Relaxed structures: P6222 NbSi2(10-11) on Fm-3m Cu(110)

3 cells of NbSi2(10-11) on 12 of Cu(110), with [01-1-1] along [3-3-4]; the film is strained by −0.5% and −2.6% in the plane and +0.8% along its normal. The learned potential PET-MAD placed the film on the substrate, for up to three pairs of terminations. DFT then relaxed up to 6 Å on each side of the interface, with the rest of the substrate held and the rest of the film rigid, and the same atoms of each slab alone.

The interface (120 Cu, 36 Nb and 72 Si atoms), relaxed in r2SCAN+rVV10:
228
Lattice="7.5718 7.1388 0 -7.5718 7.1388 0 0 0 40.32" pbc="T T F"
Cu -1.258 1.783 7.341
Cu 1.265 1.783 7.341
Cu -3.782 5.352 7.341
Cu -1.258 5.352 7.341
Cu 1.265 5.352 7.341
Cu 3.789 5.352 7.341
Cu -3.782 8.921 7.341
Cu -1.258 8.921 7.341
Cu 1.265 8.921 7.341
Cu 3.789 8.921 7.341
Cu -1.258 12.491 7.341
Cu 1.265 12.491 7.341
Cu -2.52 3.568 8.477
Cu 0.004 3.568 8.477
Cu 2.528 3.568 8.477
Cu -7.568 7.137 8.477
Cu -5.044 7.137 8.477
Cu -2.52 7.137 8.477
Cu 0.004 7.137 8.477
Cu 2.528 7.137 8.477
Cu 5.052 7.137 8.477
Cu -2.52 10.706 8.477
Cu 0.004 10.706 8.477
Cu 2.528 10.706 8.477
Cu -1.257 1.785 9.774
Cu 1.267 1.785 9.774
Cu -3.781 5.354 9.774
Cu -1.257 5.354 9.774
Cu 1.267 5.354 9.774
Cu 3.791 5.354 9.774
Cu -3.781 8.924 9.774
Cu -1.257 8.924 9.774
Cu 1.267 8.924 9.774
Cu 3.791 8.924 9.774
Cu -1.257 12.493 9.774
Cu 1.267 12.493 9.774
Cu 0.001 0 11.009
Cu -2.523 3.569 11.009
Cu 0.001 3.569 11.009
Cu 2.525 3.569 11.009
Cu -5.046 7.139 11.009
Cu -2.523 7.139 11.009
Cu 0.001 7.139 11.009
Cu 2.525 7.139 11.009
Cu 5.049 7.139 11.009
Cu -2.523 10.708 11.009
Cu 0.001 10.708 11.009
Cu 2.525 10.708 11.009
Cu -1.262 1.785 12.247
Cu 1.262 1.785 12.247
Cu -3.786 5.354 12.247
Cu -1.262 5.354 12.247
Cu 1.262 5.354 12.247
Cu 3.786 5.354 12.247
Cu -3.786 8.924 12.247
Cu -1.262 8.924 12.247
Cu 1.262 8.924 12.247
Cu 3.786 8.924 12.247
Cu -1.262 12.493 12.247
Cu 1.262 12.493 12.247
Cu -0.016 3.549 13.478
Cu -2.523 3.562 13.489
Cu 2.523 3.563 13.476
Cu -5.039 7.116 13.523
Cu -2.524 7.148 13.514
Cu 5.057 7.137 13.474
Cu -0.013 7.159 13.507
Cu 2.504 7.151 13.461
Cu -2.518 10.714 13.493
Cu -0.009 10.737 13.538
Cu 2.514 10.725 13.521
Cu 0.01 14.254 13.521
Cu 1.27 1.764 14.697
Cu -1.285 5.346 14.737
Cu 1.228 5.339 14.672
Cu 3.788 5.377 14.675
Cu 3.767 8.92 14.678
Cu -1.256 1.741 14.79
Cu -3.786 5.332 14.796
Cu -3.795 8.928 14.779
Cu -1.267 8.964 14.789
Cu 1.227 8.969 14.765
Cu -1.246 12.508 14.827
Cu 1.276 12.494 14.833
Cu 2.446 7.134 15.899
Cu -2.538 3.501 15.981
Cu -0.041 3.531 15.954
Cu 2.552 3.62 15.954
Cu -0.085 7.138 16.008
Cu 5.087 7.134 15.97
Cu -2.558 7.152 16.029
Cu -2.508 10.752 15.992
Cu -7.524 7.115 16.1
Cu -5.034 7.119 16.094
Cu 2.474 10.709 16.115
Cu -0.012 10.8 16.167
Cu 1.355 1.885 17.077
Cu 1.196 5.349 17.081
Cu 3.759 5.447 17.075
Cu 3.737 8.828 17.056
Cu -1.345 5.316 17.208
Cu 1.17 8.823 17.245
Cu -3.817 5.324 17.322
Cu -3.781 8.969 17.31
Cu -1.278 8.955 17.311
Cu -1.248 1.561 17.467
Cu 1.272 12.518 17.505
Cu -1.257 12.698 17.571
Cu -2.655 3.419 18.441
Cu -0.063 3.572 18.398
Cu 2.407 7.107 18.522
Cu -2.654 10.865 18.47
Cu 0.012 6.806 18.619
Cu -2.47 7.165 18.557
Cu -4.951 7.159 18.747
Cu 0.109 10.649 18.724
Cu 2.465 4.491 18.902
Cu 2.515 9.927 18.864
Cu 0.608 1.236 19.133
Cu 4.455 8.273 19.233
Si 4.347 5.968 19.253
Si -4.277 4.917 19.612
Si 6.394 7.105 19.631
Si -4.362 9.408 19.569
Si -1.51 4.992 19.658
Si -1.569 9.278 19.726
Si 1.029 8.486 20.11
Si 1.076 13.165 20.209
Si 1.114 3.487 20.422
Nb -1.154 2.385 20.831
Si -3.621 7.096 20.809
Nb -1.167 11.908 20.811
Si 3.878 9.632 20.941
Nb -1.135 7.143 21.007
Si 3.862 4.626 21.07
Nb 1.734 6.014 21.307
Nb 1.7 10.815 21.361
Nb -5.778 8.347 21.519
Nb 4.625 7.159 21.924
Si -0.371 4.72 22.035
Nb -2.938 4.793 21.989
Nb -2.957 9.513 22.015
Si -0.384 9.481 22.05
Si 7.192 7.086 22.061
Si 2.39 8.377 22.422
Si -5.146 5.986 22.53
Si 2.385 3.565 22.614
Si 0.239 2.438 23.171
Si -2.239 2.455 23.189
Si 0.313 7.207 23.179
Si -2.212 11.988 23.2
Si 0.276 11.969 23.164
Si -2.217 7.22 23.258
Si 3.207 6.014 23.802
Si 3.209 10.765 23.823
Si -4.352 8.363 23.862
Si -1.546 4.723 24.319
Si 6.008 7.099 24.295
Si -1.538 9.484 24.33
Nb 1.015 4.783 24.376
Nb -6.562 7.153 24.378
Nb 1.031 9.546 24.354
Nb 3.882 8.375 24.939
Nb -3.686 5.989 24.966
Nb -3.679 10.76 24.955
Nb -0.813 2.404 25.539
Nb -0.813 7.163 25.539
Nb -0.813 11.922 25.539
Si 1.738 2.347 25.583
Si 1.738 7.106 25.583
Si 1.738 11.865 25.583
Si -3.01 3.617 26.083
Si 4.562 5.997 26.083
Si -3.01 8.376 26.083
Si -0.078 0.079 26.742
Si -0.078 4.838 26.742
Si 2.42 4.837 26.709
Si -5.152 7.216 26.709
Si -0.078 9.597 26.742
Si 2.42 9.596 26.709
Si -2.223 5.996 27.366
Si 5.349 8.376 27.366
Si -2.223 10.755 27.366
Si 0.598 2.356 27.846
Si 0.598 7.115 27.846
Si 0.598 11.874 27.846
Nb -4.427 4.783 27.881
Nb 3.145 7.163 27.881
Nb -4.427 9.542 27.881
Nb -1.551 3.607 28.463
Nb 6.021 5.986 28.463
Nb -1.551 8.366 28.463
Nb 1.326 4.794 29.046
Nb -6.245 7.173 29.046
Nb 1.326 9.553 29.046
Si 3.877 4.722 29.134
Si -3.695 7.102 29.134
Si 3.877 9.482 29.134
Si -0.845 1.246 29.591
Si -0.845 6.005 29.591
Si -0.845 10.764 29.591
Si 2.096 2.471 30.234
Si -2.983 4.827 30.227
Si 2.096 7.23 30.234
Si 4.589 7.206 30.227
Si -2.983 9.586 30.227
Si 2.096 11.989 30.234
Si -0.053 3.626 30.921
Si -0.053 8.385 30.921
Si -0.053 13.145 30.921
Nb -2.272 2.394 31.384
Nb -2.272 7.153 31.384
Nb -2.272 11.912 31.384
Si 2.785 4.747 31.639
Si -4.787 7.126 31.639
Si 2.785 9.506 31.639
Nb 0.623 1.256 31.928
Nb 0.623 6.015 31.928
Nb 0.623 10.774 31.928
Nb -4.111 4.771 32.487
Nb 3.461 7.151 32.487
Nb -4.111 9.53 32.487
Si -1.558 4.792 32.552
Si 6.014 7.171 32.552
Si -1.558 9.551 32.552
Si 1.199 3.639 33.075
Si -6.373 6.018 33.075
Si 1.199 8.398 33.075

The strained slab of P6222 NbSi2(10-11) alone (36 Nb and 72 Si atoms), relaxed in r2SCAN+rVV10:
108
Lattice="7.5718 7.1388 0 -7.5718 7.1388 0 0 0 26.88" pbc="T T F"
Si -3.635 4.063 6.606
Si 3.937 6.442 6.606
Si -3.635 8.822 6.606
Si -1.41 4.832 6.788
Si 6.162 7.212 6.788
Si -1.41 9.591 6.788
Si 0.988 3.728 7.387
Si 0.988 8.487 7.387
Si 0.988 13.247 7.387
Nb -1.187 2.439 7.951
Si 3.881 4.651 8.043
Si -3.69 7.031 8.044
Nb -1.187 7.198 7.951
Si 3.881 9.41 8.043
Nb -1.187 11.957 7.951
Nb 1.77 6.052 8.444
Nb -5.802 8.431 8.444
Nb 1.77 10.811 8.444
Si -0.388 4.788 9.131
Si 7.184 7.167 9.131
Si -0.388 9.547 9.131
Nb -2.944 4.805 9.156
Nb 4.627 7.185 9.156
Nb -2.944 9.565 9.156
Si 2.383 3.635 9.601
Si -5.188 6.014 9.601
Si 2.383 8.394 9.601
Si 0.257 2.48 10.228
Si 0.257 7.239 10.228
Si 0.257 11.998 10.228
Si -2.239 2.492 10.309
Si -2.239 7.251 10.309
Si -2.239 12.011 10.309
Si 3.188 6.014 10.915
Si -4.384 8.393 10.915
Si 3.188 10.773 10.915
Si -1.561 4.735 11.427
Si 6.011 7.115 11.427
Si -1.561 9.494 11.427
Nb 1.003 4.801 11.466
Nb -6.569 7.18 11.466
Nb 1.003 9.56 11.466
Nb -3.699 6.013 12.054
Nb 3.873 8.392 12.054
Nb -3.699 10.772 12.054
Nb -0.821 2.417 12.637
Nb -0.821 7.176 12.637
Nb -0.821 11.935 12.637
Si 1.73 2.359 12.681
Si 1.73 7.118 12.681
Si 1.73 11.878 12.681
Si -3.018 3.63 13.181
Si 4.554 6.009 13.181
Si -3.018 8.389 13.181
Si -0.086 0.091 13.84
Si 2.412 4.849 13.807
Si -0.086 4.85 13.84
Si -5.159 7.229 13.807
Si -0.086 9.61 13.84
Si 2.412 9.608 13.807
Si -2.231 6.009 14.465
Si 5.341 8.388 14.465
Si -2.231 10.768 14.465
Si 0.59 2.368 14.944
Si 0.59 7.127 14.944
Si 0.59 11.887 14.944
Nb -4.434 4.796 14.979
Nb 3.138 7.175 14.979
Nb -4.434 9.555 14.979
Nb -1.558 3.619 15.562
Nb 6.014 5.999 15.562
Nb -1.558 8.379 15.562
Nb 1.319 4.806 16.144
Nb -6.253 7.186 16.144
Nb 1.319 9.565 16.144
Si 3.87 4.735 16.232
Si -3.702 7.115 16.232
Si 3.87 9.494 16.232
Si -0.853 1.258 16.689
Si -0.853 6.018 16.689
Si -0.853 10.777 16.689
Si 2.089 2.484 17.332
Si -2.991 4.839 17.325
Si 2.089 7.243 17.332
Si 4.581 7.219 17.325
Si -2.991 9.598 17.325
Si 2.089 12.002 17.332
Si -0.06 3.639 18.019
Si -0.06 8.398 18.019
Si -0.06 13.157 18.019
Nb -2.28 2.406 18.483
Nb -2.28 7.165 18.483
Nb -2.28 11.925 18.483
Si 2.777 4.759 18.738
Si -4.794 7.139 18.738
Si 2.777 9.519 18.738
Nb 0.616 1.269 19.026
Nb 0.616 6.028 19.026
Nb 0.616 10.787 19.026
Nb -4.119 4.784 19.586
Nb 3.453 7.163 19.586
Nb -4.119 9.543 19.586
Si -1.566 4.805 19.651
Si 6.006 7.184 19.651
Si -1.566 9.564 19.651
Si 1.191 3.651 20.174
Si -6.38 6.031 20.174
Si 1.191 8.411 20.174

The interface (120 Cu, 36 Nb and 72 Si atoms), relaxed in r2SCAN+rVV10:
228
Lattice="7.5718 7.1388 0 -7.5718 7.1388 0 0 0 40.32" pbc="T T F"
Cu -1.258 1.783 7.233
Cu 1.265 1.783 7.233
Cu -3.782 5.352 7.233
Cu -1.258 5.352 7.233
Cu 1.265 5.352 7.233
Cu 3.789 5.352 7.233
Cu -3.782 8.921 7.233
Cu -1.258 8.921 7.233
Cu 1.265 8.921 7.233
Cu 3.789 8.921 7.233
Cu -1.258 12.491 7.233
Cu 1.265 12.491 7.233
Cu -2.52 3.568 8.369
Cu 0.004 3.568 8.369
Cu 2.528 3.568 8.369
Cu -7.568 7.137 8.369
Cu -5.044 7.137 8.369
Cu -2.52 7.137 8.369
Cu 0.004 7.137 8.369
Cu 2.528 7.137 8.369
Cu 5.052 7.137 8.369
Cu -2.52 10.706 8.369
Cu 0.004 10.706 8.369
Cu 2.528 10.706 8.369
Cu -1.257 1.785 9.666
Cu 1.267 1.785 9.666
Cu -3.781 5.354 9.666
Cu -1.257 5.354 9.666
Cu 1.267 5.354 9.666
Cu 3.791 5.354 9.666
Cu -3.781 8.924 9.666
Cu -1.257 8.924 9.666
Cu 1.267 8.924 9.666
Cu 3.791 8.924 9.666
Cu -1.257 12.493 9.666
Cu 1.267 12.493 9.666
Cu 0.001 0 10.901
Cu -2.523 3.569 10.901
Cu 0.001 3.569 10.901
Cu 2.525 3.569 10.901
Cu -5.046 7.139 10.901
Cu -2.523 7.139 10.901
Cu 0.001 7.139 10.901
Cu 2.525 7.139 10.901
Cu 5.049 7.139 10.901
Cu -2.523 10.708 10.901
Cu 0.001 10.708 10.901
Cu 2.525 10.708 10.901
Cu -1.262 1.785 12.139
Cu 1.262 1.785 12.139
Cu -3.786 5.354 12.139
Cu -1.262 5.354 12.139
Cu 1.262 5.354 12.139
Cu 3.786 5.354 12.139
Cu -3.786 8.924 12.139
Cu -1.262 8.924 12.139
Cu 1.262 8.924 12.139
Cu 3.786 8.924 12.139
Cu -1.262 12.493 12.139
Cu 1.262 12.493 12.139
Cu 0.006 0.006 13.384
Cu -2.531 3.559 13.394
Cu 0.003 3.579 13.393
Cu 2.531 3.588 13.407
Cu -5.04 7.146 13.392
Cu -2.534 7.14 13.397
Cu -0.006 7.119 13.397
Cu 2.521 7.125 13.389
Cu 5.053 7.136 13.394
Cu -2.529 10.714 13.409
Cu 0 10.705 13.375
Cu 2.521 10.696 13.362
Cu -1.25 1.789 14.632
Cu 1.278 1.81 14.634
Cu -3.784 5.338 14.639
Cu -1.284 5.343 14.63
Cu -1.271 8.914 14.603
Cu 1.244 8.89 14.623
Cu 3.784 8.887 14.633
Cu -1.265 12.498 14.629
Cu 1.266 12.493 14.596
Cu 1.261 5.356 14.685
Cu 3.79 5.379 14.683
Cu -3.781 8.944 14.683
Cu 2.525 10.666 15.81
Cu -2.524 3.503 15.922
Cu 0.016 3.591 15.908
Cu -7.555 7.145 15.87
Cu -5.043 7.136 15.894
Cu -2.564 7.13 15.929
Cu -0.025 7.102 15.942
Cu 2.525 7.118 15.93
Cu 5.082 7.152 15.928
Cu -0.018 10.725 15.854
Cu 2.554 3.609 15.96
Cu -2.562 10.768 15.951
Cu -1.322 8.98 16.994
Cu 1.288 1.809 17.11
Cu -3.764 5.275 17.137
Cu -1.328 5.338 17.084
Cu 3.775 8.834 17.142
Cu 1.21 8.886 17.07
Cu 1.273 12.468 17.053
Cu -1.195 1.786 17.172
Cu -3.769 8.894 17.244
Cu -1.272 12.522 17.155
Cu 1.36 5.384 17.25
Cu 3.833 5.443 17.302
Cu 2.511 10.522 18.218
Cu -4.91 6.997 18.398
Cu -0.033 10.757 18.365
Cu 0.047 14.212 18.368
Cu -2.515 3.408 18.453
Cu 2.677 3.603 18.53
Cu -0.138 3.767 18.466
Cu 5.063 7.281 18.494
Cu -2.464 10.654 18.518
Cu -2.354 7.164 18.554
Si -0.07 6.262 18.829
Cu 2.219 7.425 18.778
Cu -0.215 8.438 18.999
Si 1.057 2.137 19.393
Si 1.435 12.244 19.408
Si 3.685 5.872 19.745
Si -3.971 8.666 19.829
Si -3.94 3.886 20.148
Si -1.359 4.864 20.409
Si 6.402 7.465 20.463
Si -1.183 9.882 20.494
Nb 1.316 4.856 20.55
Nb 1.385 9.72 20.599
Nb -6.227 7.252 20.752
Nb 4.177 8.627 20.949
Nb -3.444 6.233 21.081
Nb -3.387 10.943 21.127
Si 2.086 7.234 21.523
Nb -0.489 7.342 21.555
Nb -0.451 2.646 21.65
Nb -0.44 12.155 21.659
Si 2.094 2.494 21.757
Si 2.089 12.008 21.837
Si 4.883 6.209 22.077
Si -2.657 8.576 22.132
Si -2.659 3.783 22.244
Si 0.229 5.055 22.85
Si 2.737 5.05 22.823
Si 0.214 0.315 22.945
Si -4.782 7.435 22.902
Si 2.763 9.745 22.852
Si 0.242 9.801 22.869
Si -1.894 6.222 23.456
Si 5.667 8.584 23.463
Si -1.883 10.976 23.479
Si 0.919 7.3 23.908
Si 0.93 2.562 23.992
Nb 3.488 7.352 24.007
Nb -4.065 9.74 24.038
Si 0.915 12.07 24.013
Nb -4.072 4.967 24.059
Nb -1.217 3.82 24.61
Nb 6.343 6.198 24.615
Nb -1.215 8.577 24.605
Si 4.205 4.928 25.244
Nb 1.654 4.985 25.2
Si -3.367 7.307 25.244
Nb -5.918 7.364 25.2
Nb 1.654 9.744 25.2
Si 4.205 9.687 25.244
Si -0.543 1.439 25.744
Si -0.543 6.198 25.744
Si -0.543 10.957 25.744
Si 2.389 2.659 26.402
Si -5.183 5.039 26.402
Si -2.684 5.038 26.369
Si 2.389 7.418 26.402
Si 4.887 7.418 26.369
Si -2.684 9.797 26.369
Si 0.244 3.818 27.027
Si 0.244 8.577 27.027
Si 0.244 13.336 27.027
Si 3.066 4.931 27.526
Si -4.506 7.311 27.526
Si 3.066 9.69 27.526
Nb -1.954 2.605 27.568
Nb -1.954 7.364 27.568
Nb -1.954 12.123 27.568
Nb 0.919 1.433 28.14
Nb 0.919 6.192 28.14
Nb 0.919 10.951 28.14
Si -1.2 4.923 28.728
Nb -3.792 4.984 28.716
Si 6.372 7.303 28.728
Nb 3.78 7.363 28.716
Nb -3.792 9.743 28.716
Si -1.2 9.682 28.728
Si 1.602 3.834 29.294
Si -5.97 6.214 29.294
Si 1.602 8.594 29.294
Si -0.53 2.659 29.903
Si 4.529 5.041 29.915
Si -3.043 7.42 29.915
Si -0.53 7.418 29.903
Si 4.529 9.8 29.915
Si -0.53 12.177 29.903
Si 2.367 6.2 30.574
Si -5.205 8.579 30.574
Si 2.367 10.959 30.574
Si -2.366 4.927 30.859
Si 5.206 7.306 30.859
Si -2.366 9.686 30.859
Nb 0.15 0.238 31.081
Nb 0.15 4.997 31.081
Nb 0.15 9.756 31.081
Nb 3.103 3.828 31.658
Nb -4.469 6.207 31.658
Nb 3.103 8.587 31.658
Nb -1.667 2.613 32.191
Si 0.881 2.648 32.237
Nb -1.667 7.372 32.191
Si 0.881 7.407 32.237
Nb -1.667 12.131 32.191
Si 0.881 12.166 32.237
Si 3.452 6.178 32.811
Si -4.12 8.558 32.811
Si 3.452 10.937 32.811
Si -2.077 5.024 33.19
Si 5.495 7.403 33.19
Si -2.077 9.783 33.19

The strained slab of P6222 NbSi2(10-11) alone (36 Nb and 72 Si atoms), relaxed in r2SCAN+rVV10:
108
Lattice="7.5718 7.1388 0 -7.5718 7.1388 0 0 0 26.88" pbc="T T F"
Si 1.732 2.606 6.561
Si 1.732 7.365 6.561
Si 1.734 12.124 6.561
Si -3.776 3.778 7.016
Si 3.794 6.158 7.016
Si -3.778 8.537 7.016
Nb 1.375 4.926 7.607
Si -1.173 5.026 7.578
Nb -6.197 7.306 7.607
Si 6.399 7.406 7.578
Nb 1.375 9.685 7.607
Si -1.172 9.786 7.578
Nb -3.395 6.188 8.129
Nb 4.177 8.568 8.129
Nb -3.395 10.947 8.129
Nb -0.434 2.627 8.69
Nb -0.433 7.387 8.69
Nb -0.434 12.146 8.69
Si 2.108 2.475 8.893
Si 2.108 7.234 8.893
Si 2.108 11.993 8.893
Si -2.64 3.788 9.228
Si 4.931 6.167 9.228
Si -2.64 8.547 9.228
Si 0.247 0.273 9.918
Si 0.247 5.032 9.918
Si 2.763 5.024 9.887
Si -4.809 7.404 9.887
Si 0.247 9.791 9.918
Si 2.763 9.783 9.887
Si -1.87 6.208 10.515
Si 5.702 8.587 10.515
Si -1.87 10.967 10.515
Si 0.923 2.544 11.065
Nb -4.054 4.967 11.089
Si 0.923 7.303 11.065
Nb 3.517 7.347 11.089
Nb -4.055 9.726 11.089
Si 0.923 12.063 11.065
Nb -1.204 3.812 11.673
Nb 6.368 6.191 11.673
Nb -1.204 8.571 11.673
Si 4.222 4.92 12.3
Nb 1.671 4.977 12.257
Si -3.35 7.299 12.3
Nb -5.901 7.356 12.257
Nb 1.671 9.736 12.257
Si 4.222 9.679 12.3
Si -0.525 1.431 12.8
Si -0.526 6.19 12.8
Si -0.526 10.949 12.8
Si -2.667 5.03 13.426
Si 4.905 7.41 13.426
Si -2.667 9.789 13.426
Si 2.406 2.651 13.459
Si -5.165 5.031 13.459
Si 2.406 7.41 13.459
Si 0.262 3.81 14.084
Si 0.262 8.569 14.084
Si 0.262 13.328 14.084
Nb -1.937 2.597 14.625
Si 3.083 4.923 14.583
Si -4.489 7.303 14.583
Nb -1.937 7.356 14.625
Si 3.083 9.682 14.583
Nb -1.937 12.115 14.625
Nb 0.936 1.425 15.196
Nb 0.936 6.184 15.196
Nb 0.936 10.944 15.196
Si -1.183 4.915 15.784
Nb -3.775 4.976 15.773
Si 6.389 7.295 15.784
Nb 3.797 7.355 15.773
Nb -3.775 9.735 15.773
Si -1.183 9.675 15.784
Si 1.619 3.826 16.351
Si -5.953 6.206 16.351
Si 1.619 8.586 16.351
Si -0.513 2.651 16.959
Si 4.546 5.033 16.971
Si -3.026 7.412 16.971
Si -0.513 7.41 16.959
Si 4.546 9.792 16.971
Si -0.513 12.169 16.959
Si 2.384 6.192 17.631
Si -5.188 8.571 17.631
Si 2.384 10.951 17.631
Si -2.349 4.919 17.916
Si 5.223 7.298 17.916
Si -2.349 9.678 17.916
Nb 0.167 0.23 18.137
Nb 0.167 4.989 18.137
Nb 0.167 9.748 18.137
Nb 3.12 3.82 18.715
Nb -4.452 6.199 18.715
Nb 3.12 8.579 18.715
Nb -1.65 2.605 19.247
Nb -1.65 7.364 19.247
Nb -1.65 12.123 19.247
Si 0.898 2.64 19.293
Si 0.898 7.399 19.293
Si 0.898 12.158 19.293
Si 3.469 6.17 19.868
Si -4.103 8.55 19.868
Si 3.469 10.929 19.868
Si -2.059 5.016 20.246
Si 5.512 7.395 20.246
Si -2.059 9.775 20.246

The interface (120 Cu, 36 Nb and 72 Si atoms), relaxed in r2SCAN+rVV10:
228
Lattice="7.5718 7.1388 0 -7.5718 7.1388 0 0 0 40.32" pbc="T T F"
Cu -1.258 1.783 7.26
Cu 1.265 1.783 7.26
Cu -3.782 5.352 7.26
Cu -1.258 5.352 7.26
Cu 1.265 5.352 7.26
Cu 3.789 5.352 7.26
Cu -3.782 8.921 7.26
Cu -1.258 8.921 7.26
Cu 1.265 8.921 7.26
Cu 3.789 8.921 7.26
Cu -1.258 12.491 7.26
Cu 1.265 12.491 7.26
Cu -2.52 3.568 8.395
Cu 0.004 3.568 8.395
Cu 2.528 3.568 8.395
Cu -7.568 7.137 8.395
Cu -5.044 7.137 8.395
Cu -2.52 7.137 8.395
Cu 0.004 7.137 8.395
Cu 2.528 7.137 8.395
Cu 5.052 7.137 8.395
Cu -2.52 10.706 8.395
Cu 0.004 10.706 8.395
Cu 2.528 10.706 8.395
Cu -1.257 1.785 9.692
Cu 1.267 1.785 9.692
Cu -3.781 5.354 9.692
Cu -1.257 5.354 9.692
Cu 1.267 5.354 9.692
Cu 3.791 5.354 9.692
Cu -3.781 8.924 9.692
Cu -1.257 8.924 9.692
Cu 1.267 8.924 9.692
Cu 3.791 8.924 9.692
Cu -1.257 12.493 9.692
Cu 1.267 12.493 9.692
Cu 0.001 0 10.927
Cu -2.523 3.569 10.927
Cu 0.001 3.569 10.927
Cu 2.525 3.569 10.927
Cu -5.046 7.139 10.927
Cu -2.523 7.139 10.927
Cu 0.001 7.139 10.927
Cu 2.525 7.139 10.927
Cu 5.049 7.139 10.927
Cu -2.523 10.708 10.927
Cu 0.001 10.708 10.927
Cu 2.525 10.708 10.927
Cu -1.262 1.785 12.166
Cu 1.262 1.785 12.166
Cu -3.786 5.354 12.166
Cu -1.262 5.354 12.166
Cu 1.262 5.354 12.166
Cu 3.786 5.354 12.166
Cu -3.786 8.924 12.166
Cu -1.262 8.924 12.166
Cu 1.262 8.924 12.166
Cu 3.786 8.924 12.166
Cu -1.262 12.493 12.166
Cu 1.262 12.493 12.166
Cu -2.526 3.574 13.358
Cu 0.013 3.577 13.421
Cu -2.522 7.144 13.408
Cu 0.003 7.127 13.439
Cu 2.511 7.113 13.434
Cu 5.036 7.118 13.432
Cu 7.563 7.139 13.393
Cu -5.044 7.158 13.415
Cu -0.016 10.703 13.416
Cu 2.514 10.7 13.386
Cu 2.533 3.576 13.456
Cu -2.532 10.712 13.456
Cu -1.267 1.787 14.596
Cu -3.793 5.358 14.613
Cu 3.757 8.904 14.617
Cu 1.231 12.507 14.594
Cu 1.278 1.788 14.676
Cu -1.246 5.345 14.677
Cu 1.269 5.336 14.729
Cu 3.776 5.356 14.739
Cu -3.782 8.924 14.736
Cu -1.282 8.905 14.68
Cu 1.245 8.903 14.676
Cu -1.298 12.502 14.736
Cu -2.528 3.563 15.765
Cu 2.445 10.778 15.832
Cu 0.068 3.572 15.95
Cu -5.047 7.078 15.918
Cu -2.514 7.081 15.906
Cu 7.54 7.153 15.854
Cu -0.083 10.704 15.896
Cu 2.569 3.571 16.038
Cu -0.012 7.084 15.996
Cu 2.476 7.098 15.985
Cu 5.001 7.166 15.993
Cu -2.546 10.728 16.039
Cu -1.2 1.813 16.995
Cu 3.578 9 17.017
Cu 1.064 12.502 17.039
Cu -3.731 5.295 17.13
Cu 1.357 1.753 17.162
Cu -1.311 8.878 17.172
Cu 1.194 8.959 17.153
Cu -1.174 5.219 17.252
Cu -3.779 8.776 17.335
Cu 1.316 5.325 17.376
Cu 3.783 5.423 17.354
Cu -1.377 12.59 17.407
Cu -2.555 3.314 18.119
Cu -0.063 0.196 18.297
Cu 2.359 10.917 18.271
Cu -5.181 6.825 18.375
Cu -2.394 6.935 18.369
Cu -0.124 10.675 18.357
Cu 0.127 3.382 18.548
Cu 0.084 7.227 18.501
Cu 2.508 7.283 18.545
Cu 2.547 3.457 18.573
Cu 4.848 7.863 18.614
Cu -2.608 10.655 18.567
Si -1.436 8.918 19.614
Si -1.646 4.475 19.729
Si 6.063 6.392 19.735
Si 1.144 5.511 19.932
Si -6.354 7.975 20.146
Nb 3.702 5.367 20.193
Nb -3.833 7.859 20.283
Nb 3.736 10.033 20.284
Si 1.246 10.28 20.258
Nb -1.034 1.934 20.67
Nb -1.023 6.683 20.88
Nb -0.958 11.4 20.868
Nb 1.902 3.132 21.301
Si -3.186 5.384 21.324
Nb -5.675 5.501 21.333
Si 4.444 7.682 21.261
Nb 1.902 7.84 21.311
Si -3.125 10.143 21.264
Si -0.297 4.275 21.826
Si -0.282 13.834 21.837
Si -0.289 9.029 21.871
Si -2.433 3.125 22.511
Si 2.613 5.517 22.512
Si 5.114 5.516 22.504
Si -2.473 7.928 22.545
Si -4.968 7.919 22.551
Si 2.631 10.287 22.561
Si 0.485 1.934 23.128
Si 0.504 6.683 23.157
Si 0.511 11.447 23.172
Si -4.276 5.404 23.639
Si 3.299 7.775 23.618
Si -4.273 10.172 23.62
Nb -1.712 5.459 23.685
Nb 5.862 7.839 23.69
Nb -1.705 10.234 23.697
Nb 1.153 4.3 24.274
Nb -6.41 6.683 24.286
Nb 1.166 9.056 24.293
Si -0.978 3.013 24.902
Nb 4.031 5.465 24.857
Si -0.983 7.781 24.907
Nb -3.547 7.85 24.876
Nb 4.035 10.224 24.867
Si -0.981 12.544 24.908
Si 1.827 1.922 25.407
Si 1.827 6.681 25.407
Si 1.827 11.44 25.407
Si -0.314 0.762 26.033
Si -0.314 5.521 26.033
Si -0.314 10.28 26.033
Si -2.812 5.522 26.066
Si 4.759 7.901 26.066
Si -2.812 10.281 26.066
Si 2.614 4.301 26.69
Si -4.957 6.68 26.69
Si 2.614 9.06 26.69
Si -2.136 3.034 27.189
Nb 0.416 3.087 27.232
Si 5.436 5.414 27.189
Si -2.136 7.794 27.189
Nb 0.416 7.847 27.232
Nb 0.416 12.606 27.232
Nb -4.276 4.294 27.815
Nb 3.296 6.674 27.815
Nb -4.276 9.053 27.815
Si 1.15 5.406 28.407
Nb -1.411 5.472 28.388
Si -6.422 7.786 28.407
Nb 6.161 7.851 28.388
Nb -1.411 10.231 28.388
Si 1.15 10.165 28.407
Si 3.989 4.298 28.942
Si -3.583 6.677 28.942
Si 3.989 9.057 28.942
Si 1.832 3.156 29.543
Si -5.74 5.535 29.543
Si 1.832 7.915 29.543
Si -0.66 3.141 29.61
Si -0.66 7.9 29.61
Si -0.66 12.659 29.61
Si -2.767 4.298 30.241
Si 4.804 6.677 30.241
Si -2.767 9.057 30.241
Si -0.006 0.699 30.696
Si -0.006 5.458 30.696
Nb 2.534 5.478 30.675
Nb -5.037 7.858 30.675
Si -0.006 10.218 30.696
Nb 2.534 10.237 30.675
Nb -2.159 6.718 31.392
Nb 5.412 9.098 31.392
Nb -2.16 11.477 31.392
Si -4.277 5.332 31.759
Si 3.295 7.712 31.759
Si -4.277 10.091 31.759
Nb 0.782 3.108 31.894
Nb 0.782 7.867 31.894
Nb 0.782 12.626 31.894
Si -1.322 4.442 32.51
Si 6.249 6.822 32.51
Si -1.322 9.202 32.51
Si 1.04 5.507 33.039
Si -6.532 7.886 33.039
Si 1.04 10.266 33.039
Si 3.319 4.764 33.167
Si -4.253 7.144 33.167
Si 3.319 9.524 33.167
